Relaxed structures: amorphous C70B15N15 at 3.295 g/cm³

A learned potential made each cell by melting and quenching, and DFT then relaxed it at 0 K.

A cell of the glass, at a fixed density (15 B, 70 C and 15 N atoms), relaxed in r2SCAN+rVV10:
100
Lattice="8.487 0 0 0 8.487 0 0 0 8.487" pbc="T T T"
B 5.959 0.308 0.224
N 1.902 3.716 0.203
C 6.235 3.202 0.288
C 4.67 1.124 0.392
B 1.383 5.112 0.372
C 1.012 2.616 0.502
C 8.213 4.676 0.529
C 4.643 3.39 0.718
C 4.153 8.274 0.7
C 5.559 6.231 0.76
N 7.274 0.874 0.909
C 4.048 5.81 0.891
C 1.533 8.421 0.956
N 5.546 7.613 1.15
C 8.433 3.383 1.277
N 7.89 6.962 1.264
B 7.093 2.44 1.43
C 1.455 1.513 1.46
C 4.288 2.093 1.478
C 7.367 5.658 1.472
C 4.107 4.5 1.57
C 2.966 8.067 1.601
C 1.701 6.033 1.704
C 0.77 7.274 1.729
B 7.084 8.103 1.744
C 3.135 6.615 1.894
C 2.864 1.835 2.085
N 0.498 3.992 2.59
C 2.968 4.234 2.645
B 5.151 1.603 2.714
C 2.949 0.512 2.792
C 1.644 5.001 2.763
C 7.423 4.956 2.806
C 0.698 1.591 2.887
N 6.504 2.227 2.899
B 4.287 4.956 3.071
C 2.672 2.895 3.164
N 3.807 6.39 3.225
C 0.602 7.765 3.153
N 7.559 8.276 3.212
C 1.118 2.93 3.42
C 1.534 0.47 3.544
C 4.275 0.494 3.529
B 7.682 1.302 3.516
B 6.444 3.71 3.596
C 7.673 5.913 3.917
B 4.519 7.506 4.048
N 5.174 4.49 4.147
C 0.497 6.654 4.139
C 1.507 5.625 4.231
C 7.115 7.326 4.278
B 2.929 6.129 4.523
C 3.314 2.579 4.63
C 4.106 1.265 4.826
C 0.951 3.197 4.907
N 7.14 3.644 4.869
C 5.808 7.267 4.886
C 1.656 0.751 5.048
N 7.83 1.403 5.031
B 4.168 3.836 5.191
C 7.289 5.041 5.154
B 5.84 5.634 5.263
C 8.318 7.474 5.296
C 1.993 2.263 5.358
C 8.094 2.763 5.406
C 1.114 4.66 5.44
N 3.502 7.266 5.385
C 0.283 0.452 5.6
C 5.34 1.193 5.629
N 3.335 5.063 5.566
B 2.97 0.124 5.652
C 5.817 8.407 5.942
C 8.332 5.177 6.182
B 4.062 6.098 6.358
C 2.224 4.776 6.467
C 5.539 2.247 6.647
C 4.92 3.7 6.593
C 8.296 6.63 6.567
C 5.328 5.256 6.726
C 2.08 2.321 6.844
C 8.038 2.869 6.95
C 3.082 1.317 7.16
N 0.341 0.693 7.253
C 7.94 4.29 7.325
N 1.04 6.933 7.294
C 6.407 8.147 7.269
C 2.715 0.024 7.355
C 2.588 3.587 7.445
C 7.038 6.856 7.383
C 0.737 2.109 7.522
C 6.742 2.229 7.504
C 4.316 1.839 7.602
C 1.97 5.846 7.563
C 4.044 3.321 7.767
C 1.331 8.218 7.837
B 7.39 0.81 7.862
C 6.167 5.761 7.906
C 3.371 6.274 8.023
C 3.598 7.623 8.017
C 6.831 4.479 8.175

A cell of the glass, at a fixed density (15 B, 70 C and 15 N atoms), relaxed in r2SCAN+rVV10:
100
Lattice="8.487 0 0 0 8.487 0 0 0 8.487" pbc="T T T"
C 2.859 6.218 0.002
C 6.788 2.15 0.261
C 2.893 3.441 0.39
C 7.066 8.008 0.412
C 7.137 5.51 0.541
C 5.752 4.702 0.622
C 1.644 4.339 0.709
B 4.075 1.12 0.802
C 0.379 3.5 0.821
B 4.449 7.352 0.897
N 2.406 0.968 0.983
C 6.508 3.396 1.119
C 7.124 6.87 1.118
B 7.191 0.862 1.185
N 3.651 6.06 1.177
C 7.72 4.313 1.32
B 1.38 0.077 1.397
B 4.622 4.92 1.715
N 1.432 7.146 1.7
N 4.296 8.403 1.745
C 3.709 3.468 1.756
C 0.176 0.964 1.948
C 0.697 2.392 1.911
C 4.299 2.103 2.016
C 2.552 6.228 2.145
C 1.845 4.899 2.163
N 6.266 0.627 2.416
B 3.34 0.922 2.415
C 6.401 2.87 2.525
C 7.41 6.936 2.546
C 0.442 6.736 2.688
N 1.585 2.702 2.836
C 2.629 3.756 2.766
C 7.823 4.583 2.758
C 5.526 1.77 2.899
N 5.224 5.706 2.932
C 0.647 5.279 3.019
B 6.754 5.637 3.272
C 7.028 8.217 3.284
C 7.322 3.352 3.359
C 8.48 0.343 3.466
C 3.049 6.554 3.527
C 4.516 6.567 3.608
N 2.843 0.783 3.849
C 0.765 7.593 3.883
B 1.703 1.906 4.127
B 2.312 7.823 4.222
B 3.243 3.971 4.277
N 0.366 1.294 4.455
C 5.348 1.553 4.462
C 1.059 5.404 4.512
C 2.593 5.449 4.522
N 4.802 3.917 4.67
C 6.516 7.85 4.678
C 7.175 3.053 4.793
C 6.861 5.389 4.845
C 5.051 7.272 4.83
C 3.958 1.054 4.896
N 0.311 6.731 4.992
C 5.659 2.836 5.056
N 2.422 2.834 5.157
C 6.514 0.742 5.285
C 7.756 1.722 5.262
N 0.63 4.39 5.343
C 5.521 4.92 5.431
C 7.326 6.716 5.36
C 7.735 4.299 5.486
C 4.182 8.257 5.586
C 2.828 7.584 5.739
C 4.747 6.079 5.813
C 3.272 1.958 5.929
B 3.148 5.93 5.857
B 1.586 3.618 6.148
B 0.122 1.493 6.585
C 5.616 2.841 6.575
C 6.25 0.589 6.792
C 5.944 4.228 6.782
N 2.572 4.675 6.895
C 6.892 6.703 6.883
C 4.851 0.168 6.993
C 4.213 2.612 6.959
C 7.438 4.322 6.981
C 2.321 8.13 7.014
C 2.727 1.132 7.148
C 0.01 0.086 7.199
N 0.921 2.588 7.174
C 5.32 6.313 7.165
C 0.96 7.643 7.306
C 6.4 1.927 7.432
C 7.127 8.057 7.435
C 7.744 5.698 7.578
C 0.661 6.218 7.567
C 4.11 1.257 7.706
C 3.686 3.945 7.652
C 5.085 4.838 7.788
C 4.678 7.454 7.85
B 8.232 3.191 7.86
C 3.212 7.321 7.858
C 1.778 5.362 8.07
B 2.133 2.052 8.272

A cell of the glass, at a fixed density (15 B, 70 C and 15 N atoms), relaxed in r2SCAN+rVV10:
100
Lattice="8.487 0 0 0 8.487 0 0 0 8.487" pbc="T T T"
C 2.764 1.165 0.04
N 0.296 6.776 0.034
B 1.881 6.649 0.246
N 4.741 7.083 0.218
C 2.804 2.654 0.306
C 4.664 5.627 0.284
B 6.013 7.929 0.276
C 2.254 5.159 0.398
C 1.365 2.977 0.595
C 5.951 5.366 0.934
C 6.11 3.909 1.044
C 3.533 4.972 1.048
C 0.738 0.454 1.153
C 6.977 1.38 1.192
C 5.459 1.668 1.194
C 7.559 3.545 1.207
C 1.372 4.341 1.266
C 8.449 4.774 1.318
N 2.482 7.422 1.345
C 2.197 0.269 1.402
C 3.641 3.379 1.37
C 6.938 8.408 1.51
C 5.091 3.039 1.645
B 0.799 1.995 1.699
C 8.338 7.894 1.665
N 7.799 2.346 1.989
C 3.27 5.443 2.427
B 5.777 5.867 2.531
C 5.025 1.106 2.58
C 2.865 6.877 2.583
C 6.05 0.001 2.694
C 2.054 4.478 2.663
C 8.263 5.543 2.695
N 1.786 2.175 2.841
C 2.764 3.2 2.786
C 0.143 7.089 2.833
N 5.359 7.322 2.846
B 2.357 0.842 2.927
C 5.105 2.567 3.119
N 4.528 5.147 3.06
C 3.842 0.573 3.292
N 6.984 5.297 3.257
C 1.575 7.148 3.437
C 4.018 7.543 3.354
B 7.576 2.239 3.461
C 0.958 4.871 3.629
N 7.084 0.686 3.753
C 3.835 3.133 3.873
N 6.229 2.801 4.009
C 1.726 8.428 4.129
B 7.82 7.983 4.196
C 4.305 4.501 4.317
C 1.349 6.08 4.341
C 0.211 2.59 4.524
B 6.863 5.712 4.613
B 6.449 1.495 4.764
C 0.586 3.967 4.77
C 3.874 7.087 4.802
N 3.878 0.974 4.868
B 5.644 3.856 5.029
N 6.826 7.102 5.002
C 0.477 0.139 5.064
C 3.682 2.386 5.19
B 3.553 5.645 5.216
B 2.856 8.275 5.231
C 5.103 0.588 5.428
B 5.258 7.578 5.374
C 0.441 1.591 5.473
C 0.827 6.204 5.566
N 6.492 4.875 5.666
C 0.553 4.8 5.897
N 4.986 2.809 6.008
C 5.823 1.556 6.176
C 0.723 7.608 6.216
B 2.595 2.666 6.291
C 6.275 7.084 6.39
C 2.071 8.117 6.619
C 1.222 2.092 6.654
C 3.229 5.664 6.757
C 6.056 5.679 6.798
B 4.806 3.671 7.251
C 0.766 4.521 7.295
C 4.633 5.242 7.275
C 6.408 0.942 7.442
C 2.766 7.048 7.392
C 6.857 7.938 7.393
C 1.651 0.883 7.495
N 3.151 3.335 7.501
C 2.337 4.69 7.506
C 8.356 7.779 7.528
C 0.58 3.126 7.715
C 3.885 7.692 7.921
C 3.969 0.594 8.037
C 6.318 3.721 8.024
C 6.801 5.237 8.052
C 0.323 0.587 8.198
C 7.655 2.956 8.201
C 7.521 1.508 8.27
C 8.285 5.413 8.358
C 5.237 0.946 8.454

A cell of the glass, at a fixed density (15 B, 70 C and 15 N atoms), relaxed in r2SCAN+rVV10:
100
Lattice="8.487 0 0 0 8.487 0 0 0 8.487" pbc="T T T"
C 2.474 0.951 0.043
N 0.68 7.752 0.016
C 8.28 4.799 0.181
N 6.097 3.883 0.418
C 8.339 6.787 0.648
B 5.506 2.588 0.737
C 2.15 5.602 0.89
B 4.046 7.024 0.939
B 1.074 0.299 1.038
C 3.543 0.825 0.986
N 8.305 1.214 0.986
B 0.154 2.64 0.965
C 7.471 3.83 1.02
B 5.243 5.178 1.085
B 6.973 7.4 1.147
C 2.62 2.908 1.202
C 0.629 5.555 1.178
N 4.538 8.371 1.223
N 2.761 6.776 1.526
C 2.792 4.382 1.594
N 6.204 6.197 1.676
C 3.583 1.937 1.905
N 4.145 4.756 2.006
B 7.503 1.27 2.127
C 1.413 2.702 2.062
C 4.974 2.461 2.223
N 6.919 8.484 2.319
C 7.538 3.967 2.509
C 1.068 8.467 2.547
C 0.425 4.86 2.554
C 1.772 4.045 2.716
B 5.589 0.095 2.845
C 2.118 7.424 2.834
C 4.799 3.866 2.875
C 1.508 1.47 3.026
C 6.349 6.086 3.092
C 7.634 2.493 3.155
C 6.217 4.543 3.272
C 3.041 1.273 3.359
B 8.022 8.112 3.374
C 5.332 1.658 3.459
N 5.36 7.203 3.452
C 0.293 5.681 3.745
C 3.179 8.197 3.666
C 4.168 7.112 3.812
C 0.457 2.028 3.942
C 1.521 6.502 3.913
C 7.578 6.579 3.874
C 2.493 4.049 4.08
C 6.512 2.393 4.176
C 3.979 3.544 4.211
C 4.076 1.958 4.314
C 8.15 0.725 4.584
C 6.303 3.968 4.626
C 2.398 5.498 4.647
B 1.265 3.13 4.822
C 0.354 4.619 4.931
C 3.587 6.355 4.938
C 1.45 7.534 5.09
C 2.929 7.773 5.183
C 0.761 0.295 5.313
C 6.976 1.455 5.278
C 4.935 4.235 5.319
B 7.168 6.216 5.429
C 7.469 4.512 5.45
C 5.796 0.583 5.678
C 4.349 1.319 5.716
C 1.382 5.272 5.781
N 1.944 2.394 5.938
C 4.538 5.713 5.853
C 5.836 6.435 6.193
C 3.501 0.168 6.313
C 0.945 6.795 6.315
C 5.589 7.876 6.326
C 1.318 1.138 6.381
C 7.55 2.238 6.446
C 8.085 6.495 6.598
C 5.057 3.637 6.689
C 7.514 3.744 6.73
B 4.947 2.145 6.851
B 2.585 3.29 7.072
C 1.626 4.649 7.063
C 2.298 0.258 7.218
C 0.08 1.64 7.212
N 4.458 8.018 7.162
N 3.875 4.007 7.383
C 6.214 4.236 7.449
C 3.816 5.427 7.362
C 6.141 5.798 7.543
C 1.685 7.276 7.504
C 0.353 4.013 7.57
C 2.358 5.775 7.863
C 7.617 6.05 7.938
C 0.73 2.679 8.079
B 7.908 0.457 8.201
N 5.211 1.709 8.181
B 5.27 0.243 8.308
C 2.218 2.427 8.336
N 4.771 5.965 8.387
N 6.652 8.226 8.369

A cell of the glass, at a fixed density (15 B, 70 C and 15 N atoms), relaxed in r2SCAN+rVV10:
100
Lattice="8.487 0 0 0 8.487 0 0 0 8.487" pbc="T T T"
C 7.968 0.735 0.005
N 6.53 2.751 0.058
C 2.639 4.289 0.099
N 5.73 5.297 0.337
C 1.627 1.647 0.413
C 4.019 2.169 0.461
C 1.26 4.709 0.548
C 0.159 3.728 0.688
C 7.006 5.694 0.794
C 4.668 8.168 0.834
C 6.18 8.228 0.937
C 3.751 3.613 0.972
C 1.701 7.517 1.145
C 2.247 0.467 1.228
C 3.792 0.897 1.376
B 6.562 2.356 1.401
C 1.004 2.66 1.439
B 4.792 4.78 1.375
C 8.075 0.639 1.479
N 3.705 6.007 1.531
C 7.694 4.546 1.591
C 6.837 6.889 1.75
C 6.632 0.858 1.8
C 4.473 7.118 1.941
C 1.468 5.076 1.99
C 0.505 7.894 1.993
C 0.426 1.589 2.238
N 3.351 3.335 2.244
B 2.329 6.318 2.211
C 6.827 3.538 2.4
C 1.472 0.563 2.476
B 1.952 3.574 2.486
C 0.126 5.289 2.492
C 8.17 6.788 2.586
C 5.512 4.255 2.749
C 5.785 6.756 2.721
C 3.82 0.945 2.926
C 6.211 0.84 3.199
C 4.406 3.229 3.198
N 4.183 8.02 3.178
C 4.961 1.754 3.537
C 7.818 3.268 3.534
C 2.354 0.845 3.576
C 8.486 1.945 3.623
C 5.881 5.491 3.598
C 5.591 8.006 3.606
N 2.212 6.744 3.657
C 8.383 4.548 3.867
C 2 3.31 4.13
N 8.104 6.792 4.095
B 2.983 7.866 4.145
C 7.405 1.043 4.187
C 1.45 1.86 4.32
C 3.529 3.499 4.387
C 7.32 5.478 4.401
C 1.168 4.382 4.633
B 1.192 6.452 4.555
C 4.92 5.693 4.671
C 3.887 4.894 4.856
B 7.556 8.012 4.88
C 5.185 1.918 5.048
C 5.981 7.943 5.034
C 6.744 1.824 5.338
C 3.85 2.487 5.507
N 3.378 8.099 5.506
C 1.633 5.339 5.585
N 1.412 1.282 5.688
C 5.339 6.799 5.663
C 5.77 0.776 5.825
C 7.047 5.169 5.836
B 3.035 1.044 5.927
C 7.747 2.705 5.986
C 3.144 5.054 6.065
N 8.237 7.781 6.202
B 0.978 8.393 6.349
C 7.602 4.055 6.532
C 4.173 7.281 6.498
C 0.599 2.148 6.602
C 3.653 3.586 6.559
N 6.277 6.074 6.553
B 0.699 4.673 6.72
N 1.297 3.329 6.894
N 4.907 3.695 7.135
C 3.821 5.933 7.076
C 5.552 0.747 7.3
B 7.368 7.184 7.295
C 3.055 0.596 7.432
N 1.943 8.074 7.364
C 2.536 3.263 7.497
B 5.231 5.199 7.462
C 4.36 8.337 7.679
C 0.53 1.348 7.92
B 5.295 2.394 7.88
C 6.733 0.049 8.053
C 2.824 1.944 8.128
B 7.562 3.536 8.059
C 0.77 5.791 8.069
N 7.932 6.241 8.292
C 1.825 6.901 8.27
B 3.091 5.883 8.431

A cell of the glass, at a fixed density (15 B, 70 C and 15 N atoms), relaxed in r2SCAN+rVV10:
100
Lattice="8.487 0 0 0 8.487 0 0 0 8.487" pbc="T T T"
C 5.021 2.132 0.148
C 3.318 4.691 0.118
C 0.207 4.102 0.152
C 2.9 6.209 0.201
B 6.217 8.016 0.205
C 4.383 6.441 0.332
C 7.434 3.144 0.373
C 2.062 2.301 0.633
C 2.066 8.465 0.595
C 8.35 0.733 0.826
N 3.396 0.405 0.922
C 5.989 1.103 0.907
C 0.533 6.587 0.89
C 6.307 3.957 1.143
C 1.951 7.055 1.077
C 1.268 1.09 1.217
C 7.4 1.806 1.221
C 4.963 3.21 1.297
N 6.751 7.195 1.273
C 3.703 4.026 1.431
C 0.497 5.017 1.391
C 8.081 7.684 1.539
C 6.647 5.258 1.708
N 4.616 6.311 1.716
C 2.478 3.202 1.829
C 3.94 0.255 2.073
C 5.942 6.464 2.165
C 5.282 0.92 2.32
B 1.571 4.434 2.433
C 7.85 5.002 2.416
C 3.945 5.23 2.412
N 7.527 2.201 2.589
C 2.224 7.155 2.566
C 5.008 2.494 2.747
B 6.986 3.644 2.665
C 1.401 1.219 2.751
N 2.564 2.173 2.988
C 2.518 5.684 3.014
N 3.387 7.954 2.983
C 8.257 7.989 2.962
B 0.317 2.265 3.347
C 1.214 8.167 3.266
B 7.36 0.802 3.426
C 5.915 0.174 3.504
B 3.835 1.958 3.536
C 5.76 3.598 3.598
C 6.06 7.061 3.561
N 0.962 3.65 3.742
C 4.712 4.781 3.691
C 8.089 5.653 3.675
C 7.613 6.993 3.936
B 2.264 3.198 4.316
C 2.751 5.589 4.508
C 5.173 6.142 4.484
B 3.196 8.179 4.453
C 3.568 4.31 4.577
C 8.054 1.37 4.676
B 0.375 4.763 4.66
C 1.571 8.15 4.729
N 3.935 1.139 4.794
B 5.269 0.475 4.881
C 6.341 3.371 4.973
N 3.705 6.705 4.962
C 7.505 2.471 5.229
C 8.033 7.471 5.328
C 0.403 0.441 5.433
C 1.518 5.559 5.374
C 0.999 6.996 5.58
N 2.088 2.614 5.746
C 6.69 4.632 5.715
C 5.884 5.839 5.852
C 4.164 4.059 5.955
B 3.263 1.679 6.101
N 5.597 8.37 6.072
C 5.398 3.23 6.156
C 8.003 4.466 6.237
B 6.745 7.348 6.268
C 8.102 2.973 6.43
C 3.72 6.615 6.423
C 3.188 3.19 6.611
C 4.589 5.41 6.659
C 0.949 2.417 6.771
C 0.74 0.944 6.863
C 1.716 5.134 6.854
B 4.432 7.956 6.972
N 3.232 0.636 7.136
C 1.367 7.28 7.052
C 5.757 2.585 7.336
C 2.459 6.352 7.258
C 0.202 5.157 7.401
C 1.85 0.134 7.496
C 7.182 2.384 7.518
C 2.439 4.002 7.587
N 7.388 7.718 7.609
B 7.977 0.716 7.757
C 0.135 6.708 7.873
C 1.362 3.15 8.126
N 4.656 5.126 8.057
N 4.961 7.524 8.238
B 3.545 1.514 8.456
